Relaxed structures from a DFT study of Zr at the Σ9 (114)[1-10] symmetric tilt grain boundary in bcc Mo

They can include metastable forms and reference structures, such as a clean host or a free molecule. Learned potentials proposed many of the starting structures, and made any amorphous part.

A periodic cell (143 Mo and 1 Zr atoms), relaxed in r2SCAN with the first 20 atoms held:
144
Lattice="8.9117 0 0 0 9.4523 0 0 0 27.2938" pbc="T T T"
Mo 1.114 3.699 0.082
Mo 5.57 3.699 0.082
Mo 3.342 8.425 0.082
Mo 7.798 8.425 0.082
Mo 1.114 1.07 0.304
Mo 5.57 1.07 0.304
Mo 3.342 5.796 0.304
Mo 7.798 5.796 0.304
Mo 3.342 3.192 1.466
Mo 7.798 3.192 1.466
Mo 1.114 7.918 1.466
Mo 5.57 7.918 1.466
Mo 3.342 0.528 25.355
Mo 7.798 0.528 25.355
Mo 1.114 5.255 25.355
Mo 5.57 5.255 25.355
Mo 3.342 3.078 26.033
Mo 7.798 3.078 26.033
Mo 1.114 7.804 26.033
Mo 5.57 7.804 26.033
Mo 3.343 0.625 2.087
Mo 7.798 0.625 2.087
Mo 1.114 5.351 2.086
Mo 5.57 5.351 2.085
Mo 1.116 2.661 2.859
Mo 5.571 2.661 2.859
Mo 3.344 7.386 2.857
Mo 7.799 7.386 2.858
Mo 1.115 0.06 3.552
Mo 5.571 0.061 3.553
Mo 3.344 4.787 3.556
Mo 7.799 4.786 3.556
Mo 3.342 2.13 4.346
Mo 7.799 2.13 4.345
Mo 1.115 6.854 4.346
Mo 5.571 6.854 4.346
Mo 1.115 4.254 5.045
Mo 5.571 4.254 5.046
Mo 3.343 8.979 5.045
Mo 7.799 8.979 5.044
Mo 1.115 1.623 5.808
Mo 5.571 1.624 5.807
Mo 3.343 6.348 5.808
Mo 7.799 6.348 5.808
Mo 3.343 3.733 6.525
Mo 7.799 3.732 6.524
Mo 1.115 8.459 6.516
Mo 5.57 8.46 6.518
Mo 3.342 1.09 7.311
Mo 7.798 1.09 7.311
Mo 1.114 5.811 7.314
Mo 5.57 5.813 7.316
Mo 1.114 3.204 8.019
Mo 5.57 3.202 8.019
Mo 3.341 7.927 8.017
Mo 7.799 7.927 8.017
Mo 1.114 0.582 8.769
Mo 5.57 0.578 8.766
Mo 3.34 5.299 8.775
Mo 7.8 5.299 8.775
Mo 3.343 2.695 9.494
Mo 7.797 2.695 9.494
Mo 1.114 7.415 9.477
Mo 5.57 7.419 9.483
Mo 3.349 0.031 10.26
Mo 7.792 0.031 10.26
Mo 1.114 4.759 10.299
Mo 5.571 4.761 10.287
Mo 1.115 2.145 10.983
Mo 5.571 2.145 10.982
Mo 3.349 6.885 10.985
Mo 7.794 6.885 10.985
Mo 3.379 4.195 11.708
Mo 7.762 4.194 11.709
Mo 1.116 8.894 11.652
Mo 5.571 8.919 11.69
Mo 3.338 1.601 12.368
Mo 7.805 1.6 12.368
Mo 1.116 6.391 12.383
Mo 5.572 6.391 12.373
Mo 1.117 0.855 13.717
Mo 5.572 1.01 13.721
Mo 3.368 5.79 13.739
Mo 7.776 5.791 13.739
Zr 1.114 3.65 13.751
Mo 5.565 3.643 13.867
Mo 3.381 8.378 13.991
Mo 7.754 8.378 13.994
Mo 3.332 1.533 15.112
Mo 7.807 1.532 15.111
Mo 1.114 6.297 15.134
Mo 5.569 6.29 15.127
Mo 3.38 4.119 15.77
Mo 7.759 4.119 15.769
Mo 1.113 8.809 15.793
Mo 5.569 8.834 15.76
Mo 1.113 2.067 16.505
Mo 5.569 2.056 16.508
Mo 3.347 6.788 16.535
Mo 7.79 6.787 16.535
Mo 1.113 4.663 17.206
Mo 5.569 4.661 17.209
Mo 3.345 9.394 17.221
Mo 7.792 9.394 17.221
Mo 3.344 2.597 18.007
Mo 7.796 2.597 18.006
Mo 1.114 7.323 18.021
Mo 5.57 7.321 18.017
Mo 1.114 0.482 18.706
Mo 5.569 0.476 18.711
Mo 3.338 5.2 18.721
Mo 7.802 5.2 18.72
Mo 1.114 3.099 19.47
Mo 5.57 3.098 19.468
Mo 3.34 7.829 19.478
Mo 7.8 7.828 19.478
Mo 3.342 0.991 20.185
Mo 7.798 0.991 20.185
Mo 1.114 5.712 20.186
Mo 5.57 5.713 20.182
Mo 3.342 3.632 20.979
Mo 7.799 3.632 20.978
Mo 1.114 8.36 20.982
Mo 5.57 8.361 20.98
Mo 1.114 1.519 21.683
Mo 5.57 1.519 21.685
Mo 3.343 6.246 21.689
Mo 7.797 6.246 21.69
Mo 1.115 4.143 22.436
Mo 5.57 4.142 22.436
Mo 3.343 8.87 22.437
Mo 7.798 8.87 22.437
Mo 3.342 2.022 23.153
Mo 7.798 2.022 23.153
Mo 1.114 6.747 23.153
Mo 5.57 6.748 23.152
Mo 3.342 4.682 23.941
Mo 7.799 4.682 23.941
Mo 1.115 9.408 23.943
Mo 5.571 9.408 23.941
Mo 1.115 2.558 24.65
Mo 5.571 2.558 24.651
Mo 3.344 7.284 24.654
Mo 7.798 7.284 24.654

A periodic cell (144 Mo and 1 Zr atoms), relaxed in r2SCAN with the first 20 atoms held:
145
Lattice="8.9117 0 0 0 9.4523 0 0 0 27.2938" pbc="T T T"
Mo 1.114 3.699 0.082
Mo 5.57 3.699 0.082
Mo 3.342 8.425 0.082
Mo 7.798 8.425 0.082
Mo 1.114 1.07 0.304
Mo 5.57 1.07 0.304
Mo 3.342 5.796 0.304
Mo 7.798 5.796 0.304
Mo 3.342 3.192 1.466
Mo 7.798 3.192 1.466
Mo 1.114 7.918 1.466
Mo 5.57 7.918 1.466
Mo 3.342 0.528 25.355
Mo 7.798 0.528 25.355
Mo 1.114 5.255 25.355
Mo 5.57 5.255 25.355
Mo 3.342 3.078 26.033
Mo 7.798 3.078 26.033
Mo 1.114 7.804 26.033
Mo 5.57 7.804 26.033
Mo 3.343 0.619 2.072
Mo 7.798 0.62 2.071
Mo 1.114 5.345 2.071
Mo 5.57 5.345 2.072
Mo 1.115 2.647 2.842
Mo 5.571 2.647 2.845
Mo 3.344 7.375 2.837
Mo 7.799 7.375 2.836
Mo 1.116 0.048 3.535
Mo 5.572 0.046 3.54
Mo 3.344 4.774 3.535
Mo 7.798 4.773 3.535
Mo 3.345 2.112 4.318
Mo 7.798 2.111 4.318
Mo 1.115 6.839 4.314
Mo 5.571 6.838 4.321
Mo 1.115 4.233 5.012
Mo 5.571 4.232 5.018
Mo 3.345 8.961 5.016
Mo 7.798 8.961 5.016
Mo 1.115 1.595 5.775
Mo 5.571 1.597 5.785
Mo 3.346 6.329 5.765
Mo 7.797 6.329 5.764
Mo 3.345 3.704 6.483
Mo 7.798 3.704 6.482
Mo 1.116 8.434 6.483
Mo 5.571 8.433 6.494
Mo 3.348 1.063 7.267
Mo 7.795 1.062 7.267
Mo 1.116 5.788 7.25
Mo 5.571 5.786 7.268
Mo 1.116 3.164 7.96
Mo 5.572 3.167 7.986
Mo 3.347 7.9 7.971
Mo 7.795 7.9 7.97
Mo 1.115 0.534 8.725
Mo 3.342 5.273 8.694
Mo 7.801 5.274 8.693
Mo 5.571 0.538 8.763
Mo 3.345 2.63 9.424
Mo 7.798 2.631 9.423
Mo 1.116 7.381 9.42
Mo 5.571 7.369 9.454
Mo 1.117 4.737 10.185
Mo 5.572 4.718 10.216
Mo 3.36 9.434 10.212
Mo 7.784 9.435 10.214
Mo 1.116 2.094 10.916
Mo 3.352 6.847 10.91
Mo 7.791 6.848 10.909
Mo 5.571 2.139 11.005
Mo 3.268 4.206 11.538
Mo 7.878 4.208 11.536
Mo 1.115 8.852 11.613
Mo 5.572 8.869 11.722
Mo 3.284 1.509 12.307
Mo 7.861 1.51 12.304
Mo 5.572 6.253 12.347
Mo 1.116 6.376 12.317
Mo 3.393 8.409 13.423
Mo 7.75 8.408 13.431
Mo 3.292 5.9 13.738
Mo 7.853 5.899 13.737
Mo 1.116 0.78 13.783
Mo 5.574 1.059 13.765
Zr 1.115 3.627 13.752
Mo 4.369 3.572 13.78
Mo 6.78 3.57 13.777
Mo 5.571 6.284 15.137
Mo 3.282 1.457 15.178
Mo 7.861 1.458 15.179
Mo 1.114 6.373 15.171
Mo 5.572 8.855 15.774
Mo 1.115 8.825 15.885
Mo 3.259 4.186 15.964
Mo 7.881 4.185 15.965
Mo 5.57 2.096 16.494
Mo 3.353 6.834 16.547
Mo 7.79 6.835 16.547
Mo 1.115 2.063 16.579
Mo 1.114 4.705 17.304
Mo 5.57 4.686 17.251
Mo 3.359 9.399 17.285
Mo 7.782 9.399 17.284
Mo 5.571 7.338 18.035
Mo 3.345 2.588 18.064
Mo 7.797 2.589 18.065
Mo 1.115 7.348 18.074
Mo 5.571 0.493 18.743
Mo 1.114 0.492 18.778
Mo 3.347 5.228 18.792
Mo 7.796 5.227 18.791
Mo 1.115 3.108 19.532
Mo 5.571 3.112 19.504
Mo 3.348 7.839 19.506
Mo 7.793 7.838 19.506
Mo 3.346 1.002 20.219
Mo 7.794 1.002 20.219
Mo 1.114 5.733 20.235
Mo 5.57 5.728 20.213
Mo 3.344 3.641 21.009
Mo 7.797 3.641 21.009
Mo 1.115 8.372 21.017
Mo 5.571 8.37 21.005
Mo 1.114 1.529 21.72
Mo 5.569 1.53 21.71
Mo 3.346 6.259 21.722
Mo 7.796 6.26 21.722
Mo 5.571 4.15 22.457
Mo 1.114 4.152 22.463
Mo 3.344 8.877 22.456
Mo 7.796 8.876 22.456
Mo 3.344 2.028 23.172
Mo 7.796 2.028 23.171
Mo 1.114 6.755 23.175
Mo 5.57 6.753 23.169
Mo 3.343 4.685 23.956
Mo 7.798 4.686 23.957
Mo 1.114 9.414 23.962
Mo 5.57 9.411 23.958
Mo 1.114 2.56 24.668
Mo 5.571 2.559 24.665
Mo 3.343 7.284 24.671
Mo 7.798 7.285 24.671

A periodic cell (144 Mo atoms), relaxed in r2SCAN with the first 20 atoms held:
144
Lattice="8.9117 0 0 0 9.4523 0 0 0 27.2938" pbc="T T T"
Mo 1.114 3.699 0.082
Mo 5.57 3.699 0.082
Mo 3.342 8.425 0.082
Mo 7.798 8.425 0.082
Mo 1.114 1.07 0.304
Mo 5.57 1.07 0.304
Mo 3.342 5.796 0.304
Mo 7.798 5.796 0.304
Mo 3.342 3.192 1.466
Mo 7.798 3.192 1.466
Mo 1.114 7.918 1.466
Mo 5.57 7.918 1.466
Mo 3.342 0.528 25.355
Mo 7.798 0.528 25.355
Mo 1.114 5.255 25.355
Mo 5.57 5.255 25.355
Mo 3.342 3.078 26.033
Mo 7.798 3.078 26.033
Mo 1.114 7.804 26.033
Mo 5.57 7.804 26.033
Mo 3.342 0.622 2.079
Mo 7.797 0.623 2.079
Mo 1.114 5.35 2.072
Mo 5.569 5.349 2.075
Mo 1.115 2.655 2.849
Mo 3.341 7.381 2.845
Mo 7.799 7.381 2.844
Mo 5.57 2.653 2.852
Mo 1.114 0.056 3.544
Mo 5.57 0.051 3.547
Mo 3.343 4.781 3.542
Mo 7.797 4.78 3.541
Mo 3.342 2.12 4.329
Mo 7.796 2.119 4.33
Mo 1.113 6.85 4.325
Mo 5.569 6.845 4.332
Mo 1.113 4.245 5.02
Mo 5.569 4.242 5.027
Mo 3.343 8.969 5.03
Mo 7.797 8.969 5.03
Mo 1.113 1.604 5.79
Mo 5.57 1.607 5.798
Mo 3.345 6.34 5.782
Mo 7.792 6.339 5.781
Mo 3.344 3.717 6.497
Mo 7.794 3.719 6.497
Mo 1.113 8.445 6.498
Mo 5.569 8.444 6.51
Mo 3.343 1.073 7.286
Mo 7.794 1.073 7.287
Mo 1.113 5.812 7.264
Mo 5.569 5.802 7.293
Mo 1.113 3.185 7.959
Mo 5.569 3.187 7.992
Mo 3.343 7.917 7.998
Mo 7.793 7.917 7.998
Mo 3.342 5.294 8.714
Mo 7.795 5.294 8.713
Mo 1.112 0.543 8.756
Mo 5.568 0.552 8.774
Mo 3.345 2.652 9.444
Mo 7.791 2.654 9.444
Mo 1.113 7.413 9.454
Mo 5.569 7.391 9.48
Mo 1.112 4.769 10.171
Mo 3.344 9.44 10.231
Mo 7.793 9.44 10.234
Mo 5.568 4.741 10.266
Mo 1.113 2.122 10.893
Mo 5.569 2.147 10.998
Mo 3.328 6.875 10.952
Mo 7.809 6.873 10.951
Mo 3.212 4.21 11.545
Mo 7.922 4.212 11.546
Mo 5.57 8.865 11.735
Mo 1.111 8.933 11.828
Mo 3.309 1.49 12.293
Mo 7.828 1.498 12.293
Mo 1.113 6.411 12.338
Mo 5.57 6.291 12.372
Mo 5.571 1.046 13.738
Mo 1.115 1.343 13.739
Mo 4.38 3.561 13.723
Mo 6.763 3.557 13.741
Mo 3.27 5.844 13.741
Mo 7.873 5.841 13.74
Mo 3.281 8.442 13.88
Mo 7.856 8.44 13.869
Mo 5.571 6.228 15.111
Mo 3.313 1.476 15.204
Mo 7.83 1.472 15.206
Mo 1.113 6.339 15.159
Mo 1.116 8.872 15.646
Mo 5.569 8.813 15.731
Mo 3.218 4.154 15.935
Mo 7.925 4.155 15.938
Mo 5.571 2.094 16.491
Mo 3.332 6.804 16.541
Mo 7.809 6.805 16.54
Mo 1.115 2.067 16.59
Mo 5.571 4.673 17.229
Mo 3.346 9.373 17.243
Mo 7.795 9.374 17.244
Mo 1.116 4.698 17.324
Mo 1.115 7.337 18.042
Mo 5.57 7.32 18.007
Mo 3.348 2.584 18.056
Mo 7.794 2.584 18.057
Mo 1.114 0.465 18.726
Mo 5.57 0.474 18.707
Mo 3.346 5.219 18.78
Mo 7.796 5.219 18.78
Mo 1.115 3.1 19.524
Mo 5.571 3.105 19.492
Mo 3.345 7.837 19.489
Mo 7.794 7.837 19.489
Mo 3.345 0.991 20.204
Mo 7.796 0.992 20.204
Mo 1.114 5.732 20.228
Mo 5.571 5.721 20.2
Mo 3.345 3.634 21.003
Mo 7.796 3.634 21.003
Mo 1.115 8.363 20.997
Mo 5.571 8.361 20.983
Mo 1.115 1.514 21.7
Mo 5.57 1.517 21.69
Mo 3.347 6.253 21.71
Mo 7.795 6.253 21.71
Mo 5.571 4.144 22.45
Mo 3.343 8.872 22.446
Mo 7.798 8.871 22.446
Mo 1.115 4.145 22.457
Mo 3.344 2.021 23.165
Mo 7.796 2.021 23.166
Mo 5.57 6.749 23.161
Mo 1.115 6.753 23.168
Mo 5.57 9.406 23.947
Mo 3.344 4.682 23.953
Mo 7.798 4.683 23.954
Mo 1.114 9.411 23.951
Mo 1.115 2.558 24.659
Mo 5.571 2.555 24.657
Mo 3.342 7.284 24.664
Mo 7.799 7.285 24.663

A periodic cell (143 Mo and 1 Zr atoms), relaxed in r2SCAN with the first 20 atoms held:
144
Lattice="8.9117 0 0 0 9.4523 0 0 0 27.2938" pbc="T T T"
Mo 1.114 3.699 0.082
Mo 5.57 3.699 0.082
Mo 3.342 8.425 0.082
Mo 7.798 8.425 0.082
Mo 1.114 1.07 0.304
Mo 5.57 1.07 0.304
Mo 3.342 5.796 0.304
Mo 7.798 5.796 0.304
Mo 3.342 3.192 1.466
Mo 7.798 3.192 1.466
Mo 1.114 7.918 1.466
Mo 5.57 7.918 1.466
Mo 3.342 0.528 25.355
Mo 7.798 0.528 25.355
Mo 1.114 5.255 25.355
Mo 5.57 5.255 25.355
Mo 3.342 3.078 26.033
Mo 7.798 3.078 26.033
Mo 1.114 7.804 26.033
Mo 5.57 7.804 26.033
Mo 3.342 0.626 2.088
Mo 7.798 0.626 2.089
Mo 1.114 5.352 2.085
Mo 5.571 5.353 2.085
Mo 1.116 2.664 2.86
Mo 5.572 2.663 2.86
Mo 3.343 7.388 2.862
Mo 7.799 7.388 2.862
Mo 1.115 0.063 3.555
Mo 5.572 0.063 3.554
Mo 3.344 4.789 3.557
Mo 7.8 4.789 3.558
Mo 3.343 2.133 4.347
Mo 7.799 2.134 4.348
Mo 1.115 6.859 4.346
Mo 5.571 6.859 4.347
Mo 1.117 4.259 5.047
Mo 5.571 4.258 5.047
Mo 3.344 8.983 5.047
Mo 7.8 8.983 5.048
Mo 1.115 1.628 5.809
Mo 5.572 1.628 5.809
Mo 3.344 6.352 5.814
Mo 7.799 6.35 5.817
Mo 3.344 3.739 6.525
Mo 7.8 3.739 6.529
Mo 1.116 8.464 6.52
Mo 5.571 8.464 6.521
Mo 3.344 1.094 7.313
Mo 7.799 1.094 7.315
Mo 1.115 5.823 7.314
Mo 5.571 5.823 7.314
Mo 1.113 3.21 8.017
Mo 5.573 3.21 8.017
Mo 3.343 7.932 8.024
Mo 7.799 7.935 8.026
Mo 1.113 0.581 8.774
Mo 5.572 0.581 8.775
Mo 3.343 5.303 8.785
Mo 7.799 5.302 8.796
Mo 3.343 2.698 9.49
Mo 7.799 2.698 9.501
Mo 1.115 7.428 9.486
Mo 5.571 7.428 9.486
Mo 3.343 0.035 10.266
Mo 7.8 0.047 10.274
Mo 1.111 4.774 10.284
Mo 5.575 4.774 10.285
Mo 1.111 2.16 10.972
Mo 5.575 2.16 10.971
Mo 3.344 6.898 10.993
Mo 7.8 6.921 10.989
Mo 3.343 4.192 11.724
Mo 1.119 8.937 11.709
Mo 5.569 8.936 11.709
Mo 7.799 4.2 11.754
Mo 3.345 1.607 12.359
Mo 7.8 1.649 12.402
Mo 1.138 6.384 12.375
Mo 5.552 6.384 12.375
Mo 1.215 3.702 13.505
Mo 5.466 3.699 13.514
Mo 1.147 1.056 13.72
Mo 5.544 1.053 13.719
Mo 7.801 5.873 13.675
Mo 3.346 5.783 13.767
Mo 3.339 8.398 13.934
Mo 7.798 8.436 13.984
Mo 7.799 1.369 15.115
Mo 3.345 1.576 15.109
Mo 1.112 6.292 15.128
Mo 5.576 6.292 15.128
Zr 7.8 4.022 15.542
Mo 1.142 8.821 15.748
Mo 5.543 8.821 15.749
Mo 3.344 4.119 15.762
Mo 1.128 2.045 16.515
Mo 5.558 2.045 16.515
Mo 3.343 6.791 16.527
Mo 7.799 6.784 16.529
Mo 1.142 4.66 17.234
Mo 5.544 4.66 17.233
Mo 3.342 9.384 17.213
Mo 7.798 9.359 17.226
Mo 3.343 2.584 18.013
Mo 7.799 2.567 18.012
Mo 1.12 7.311 18.011
Mo 5.567 7.311 18.011
Mo 1.121 0.456 18.712
Mo 5.564 0.457 18.712
Mo 3.343 5.188 18.712
Mo 7.799 5.178 18.694
Mo 1.119 3.093 19.466
Mo 5.566 3.092 19.466
Mo 3.343 7.816 19.477
Mo 7.798 7.817 19.481
Mo 3.342 0.981 20.184
Mo 7.798 0.987 20.173
Mo 1.111 5.707 20.192
Mo 5.574 5.706 20.191
Mo 3.343 3.625 20.978
Mo 7.799 3.626 20.98
Mo 1.112 8.354 20.977
Mo 5.573 8.354 20.976
Mo 1.115 1.513 21.681
Mo 5.572 1.513 21.681
Mo 3.342 6.237 21.679
Mo 7.798 6.236 21.677
Mo 1.113 4.137 22.435
Mo 5.572 4.137 22.434
Mo 3.343 8.865 22.437
Mo 7.799 8.864 22.438
Mo 7.798 2.018 23.148
Mo 3.342 2.017 23.151
Mo 1.114 6.743 23.155
Mo 5.572 6.743 23.156
Mo 3.343 4.679 23.943
Mo 7.799 4.678 23.943
Mo 1.115 9.405 23.939
Mo 5.57 9.405 23.939
Mo 7.799 7.281 24.646
Mo 1.115 2.555 24.652
Mo 5.571 2.555 24.652
Mo 3.343 7.281 24.65

A periodic cell (143 Mo and 1 Zr atoms), relaxed in r2SCAN with the first 20 atoms held:
144
Lattice="8.9117 0 0 0 9.4523 0 0 0 27.2938" pbc="T T T"
Mo 1.114 3.699 0.082
Mo 5.57 3.699 0.082
Mo 3.342 8.425 0.082
Mo 7.798 8.425 0.082
Mo 1.114 1.07 0.304
Mo 5.57 1.07 0.304
Mo 3.342 5.796 0.304
Mo 7.798 5.796 0.304
Mo 3.342 3.192 1.466
Mo 7.798 3.192 1.466
Mo 1.114 7.918 1.466
Mo 5.57 7.918 1.466
Mo 3.342 0.528 25.355
Mo 7.798 0.528 25.355
Mo 1.114 5.255 25.355
Mo 5.57 5.255 25.355
Mo 3.342 3.078 26.033
Mo 7.798 3.078 26.033
Mo 1.114 7.804 26.033
Mo 5.57 7.804 26.033
Mo 3.342 0.622 2.086
Mo 7.798 0.622 2.084
Mo 1.115 5.349 2.089
Mo 5.57 5.349 2.089
Mo 1.115 2.655 2.857
Mo 5.572 2.655 2.857
Mo 3.344 7.381 2.86
Mo 7.799 7.38 2.864
Mo 1.116 0.054 3.554
Mo 5.571 0.055 3.554
Mo 3.343 4.779 3.555
Mo 7.8 4.779 3.555
Mo 3.343 2.12 4.346
Mo 7.799 2.121 4.349
Mo 1.114 6.846 4.341
Mo 5.571 6.846 4.341
Mo 1.114 4.243 5.045
Mo 5.572 4.243 5.046
Mo 3.343 8.968 5.043
Mo 7.799 8.969 5.041
Mo 1.115 1.612 5.808
Mo 5.571 1.612 5.808
Mo 3.343 6.333 5.817
Mo 7.799 6.331 5.819
Mo 3.343 3.719 6.525
Mo 7.799 3.719 6.521
Mo 1.113 8.447 6.519
Mo 5.573 8.447 6.519
Mo 3.342 1.073 7.312
Mo 7.798 1.077 7.319
Mo 1.11 5.798 7.304
Mo 5.574 5.799 7.304
Mo 1.117 3.186 8.02
Mo 5.566 3.187 8.02
Mo 3.342 7.905 8.017
Mo 7.798 7.907 8.011
Mo 1.12 0.546 8.762
Mo 5.563 0.546 8.763
Mo 3.342 5.275 8.786
Mo 7.798 5.269 8.801
Mo 3.342 2.666 9.487
Mo 7.798 2.654 9.482
Mo 1.117 7.398 9.484
Mo 5.568 7.398 9.484
Mo 7.799 9.441 10.248
Mo 3.342 0.012 10.272
Mo 1.144 4.746 10.263
Mo 5.541 4.746 10.262
Mo 1.123 2.117 10.977
Mo 5.564 2.117 10.977
Mo 3.344 6.876 10.989
Mo 7.799 6.872 10.982
Mo 3.343 4.181 11.715
Mo 1.143 8.893 11.694
Mo 5.542 8.894 11.695
Zr 7.798 4.092 11.937
Mo 7.8 1.421 12.366
Mo 3.344 1.635 12.379
Mo 1.124 6.375 12.371
Mo 5.564 6.375 12.37
Mo 1.141 1.029 13.728
Mo 5.547 1.03 13.729
Mo 3.344 5.777 13.729
Mo 7.8 5.893 13.792
Mo 3.34 8.391 13.947
Mo 1.19 3.688 13.999
Mo 5.489 3.687 14.001
Mo 7.795 8.438 14.046
Mo 3.341 1.551 15.123
Mo 7.797 1.593 15.084
Mo 1.13 6.297 15.13
Mo 5.554 6.296 15.13
Mo 7.797 4.144 15.719
Mo 3.341 4.125 15.757
Mo 1.114 8.862 15.755
Mo 5.567 8.863 15.754
Mo 1.109 2.088 16.511
Mo 5.573 2.087 16.512
Mo 3.341 6.812 16.526
Mo 7.797 6.826 16.541
Mo 1.108 4.686 17.217
Mo 5.574 4.686 17.217
Mo 3.341 9.412 17.219
Mo 7.797 9.421 17.219
Mo 3.342 2.614 18.009
Mo 7.798 2.615 17.999
Mo 1.114 7.342 18.013
Mo 5.57 7.342 18.013
Mo 1.114 0.492 18.707
Mo 5.569 0.492 18.707
Mo 3.341 5.213 18.711
Mo 7.798 5.212 18.702
Mo 1.113 3.115 19.468
Mo 5.571 3.115 19.468
Mo 3.342 7.842 19.475
Mo 7.798 7.846 19.475
Mo 3.342 1.003 20.185
Mo 7.798 1.005 20.185
Mo 1.114 5.729 20.185
Mo 5.57 5.73 20.185
Mo 3.343 3.644 20.977
Mo 7.798 3.645 20.976
Mo 1.115 8.372 20.979
Mo 5.57 8.372 20.978
Mo 1.114 1.53 21.682
Mo 5.571 1.53 21.683
Mo 3.342 6.255 21.683
Mo 7.798 6.254 21.682
Mo 1.115 4.151 22.434
Mo 5.57 4.151 22.434
Mo 3.343 8.879 22.435
Mo 7.799 8.879 22.435
Mo 3.342 2.029 23.153
Mo 7.798 2.029 23.152
Mo 1.114 6.755 23.153
Mo 5.571 6.755 23.153
Mo 3.343 4.687 23.941
Mo 7.799 4.688 23.94
Mo 1.115 9.412 23.941
Mo 5.571 9.413 23.941
Mo 1.115 2.562 24.649
Mo 5.571 2.562 24.649
Mo 3.343 7.288 24.651
Mo 7.799 7.287 24.651

A periodic cell (143 Mo and 1 Zr atoms), relaxed in r2SCAN with the first 20 atoms held:
144
Lattice="8.9117 0 0 0 9.4523 0 0 0 27.2938" pbc="T T T"
Mo 1.114 3.699 0.082
Mo 5.57 3.699 0.082
Mo 3.342 8.425 0.082
Mo 7.798 8.425 0.082
Mo 1.114 1.07 0.304
Mo 5.57 1.07 0.304
Mo 3.342 5.796 0.304
Mo 7.798 5.796 0.304
Mo 3.342 3.192 1.466
Mo 7.798 3.192 1.466
Mo 1.114 7.918 1.466
Mo 5.57 7.918 1.466
Mo 3.342 0.528 25.355
Mo 7.798 0.528 25.355
Mo 1.114 5.255 25.355
Mo 5.57 5.255 25.355
Mo 3.342 3.078 26.033
Mo 7.798 3.078 26.033
Mo 1.114 7.804 26.033
Mo 5.57 7.804 26.033
Mo 3.342 0.618 2.089
Mo 7.798 0.618 2.088
Mo 1.114 5.345 2.085
Mo 5.57 5.345 2.085
Mo 1.115 2.65 2.858
Mo 5.571 2.651 2.857
Mo 3.343 7.377 2.86
Mo 7.799 7.377 2.86
Mo 1.115 0.048 3.555
Mo 5.571 0.048 3.555
Mo 3.343 4.774 3.555
Mo 7.799 4.773 3.555
Mo 3.343 2.114 4.343
Mo 7.799 2.114 4.343
Mo 1.115 6.839 4.343
Mo 5.571 6.839 4.343
Mo 1.115 4.235 5.043
Mo 5.571 4.235 5.044
Mo 3.344 8.958 5.045
Mo 7.799 8.958 5.045
Mo 1.115 1.599 5.807
Mo 5.571 1.6 5.807
Mo 3.343 6.325 5.813
Mo 7.799 6.325 5.813
Mo 3.343 3.708 6.521
Mo 7.799 3.708 6.521
Mo 1.115 8.433 6.519
Mo 5.571 8.433 6.52
Mo 3.343 1.058 7.308
Mo 7.798 1.058 7.308
Mo 1.115 5.788 7.307
Mo 5.57 5.786 7.309
Mo 1.115 3.173 8.01
Mo 5.57 3.17 8.014
Mo 3.343 7.892 8.024
Mo 7.797 7.892 8.024
Mo 1.114 0.535 8.774
Mo 5.57 0.536 8.773
Mo 3.344 5.263 8.787
Mo 7.796 5.263 8.787
Mo 3.342 2.656 9.481
Mo 7.799 2.656 9.481
Mo 1.115 7.376 9.487
Mo 5.571 7.378 9.488
Mo 1.114 4.73 10.273
Mo 5.57 4.726 10.28
Mo 3.343 9.439 10.263
Mo 7.798 9.439 10.263
Mo 1.115 2.114 10.952
Mo 5.57 2.108 10.971
Mo 3.342 6.847 10.994
Mo 7.8 6.847 10.994
Mo 3.345 4.141 11.727
Mo 7.797 4.14 11.727
Mo 1.116 8.87 11.719
Mo 5.571 8.865 11.707
Mo 3.338 1.566 12.338
Mo 7.805 1.565 12.338
Mo 1.116 6.311 12.388
Mo 5.572 6.318 12.384
Mo 1.114 3.665 13.428
Mo 5.57 3.654 13.513
Mo 1.118 0.988 13.696
Mo 5.572 0.999 13.718
Mo 3.351 5.725 13.764
Mo 7.796 5.724 13.763
Mo 3.345 8.353 13.845
Mo 7.789 8.353 13.844
Mo 3.422 1.592 15.051
Mo 7.72 1.593 15.051
Mo 1.116 6.28 15.122
Mo 5.572 6.297 15.12
Mo 1.114 8.821 15.717
Mo 5.571 8.847 15.746
Mo 3.379 4.155 15.793
Mo 7.763 4.155 15.793
Zr 1.115 2.153 16.394
Mo 5.57 2.107 16.489
Mo 3.351 6.832 16.506
Mo 7.789 6.832 16.506
Mo 5.57 4.718 17.227
Mo 3.34 9.427 17.188
Mo 7.799 9.427 17.188
Mo 1.114 4.777 17.266
Mo 3.376 2.642 18.019
Mo 7.766 2.643 18.018
Mo 1.114 7.346 17.998
Mo 5.57 7.36 17.999
Mo 1.114 0.484 18.733
Mo 5.57 0.496 18.7
Mo 3.35 5.239 18.73
Mo 7.791 5.239 18.73
Mo 1.115 3.12 19.461
Mo 5.571 3.123 19.459
Mo 3.348 7.852 19.469
Mo 7.792 7.852 19.469
Mo 3.347 1.013 20.178
Mo 7.793 1.013 20.178
Mo 5.57 5.74 20.184
Mo 1.114 5.751 20.199
Mo 3.339 3.658 20.988
Mo 7.802 3.658 20.988
Mo 1.115 8.39 20.961
Mo 5.571 8.382 20.973
Mo 1.115 1.543 21.69
Mo 5.571 1.54 21.679
Mo 3.339 6.272 21.688
Mo 7.801 6.272 21.688
Mo 1.114 4.159 22.435
Mo 5.57 4.159 22.43
Mo 3.341 8.889 22.429
Mo 7.799 8.889 22.43
Mo 3.341 2.034 23.151
Mo 7.798 2.034 23.151
Mo 1.115 6.761 23.158
Mo 5.57 6.763 23.153
Mo 3.343 4.691 23.948
Mo 7.799 4.691 23.949
Mo 1.115 9.416 23.934
Mo 5.571 9.418 23.939
Mo 1.115 2.564 24.654
Mo 5.571 2.563 24.654
Mo 3.343 7.292 24.651
Mo 7.798 7.292 24.651
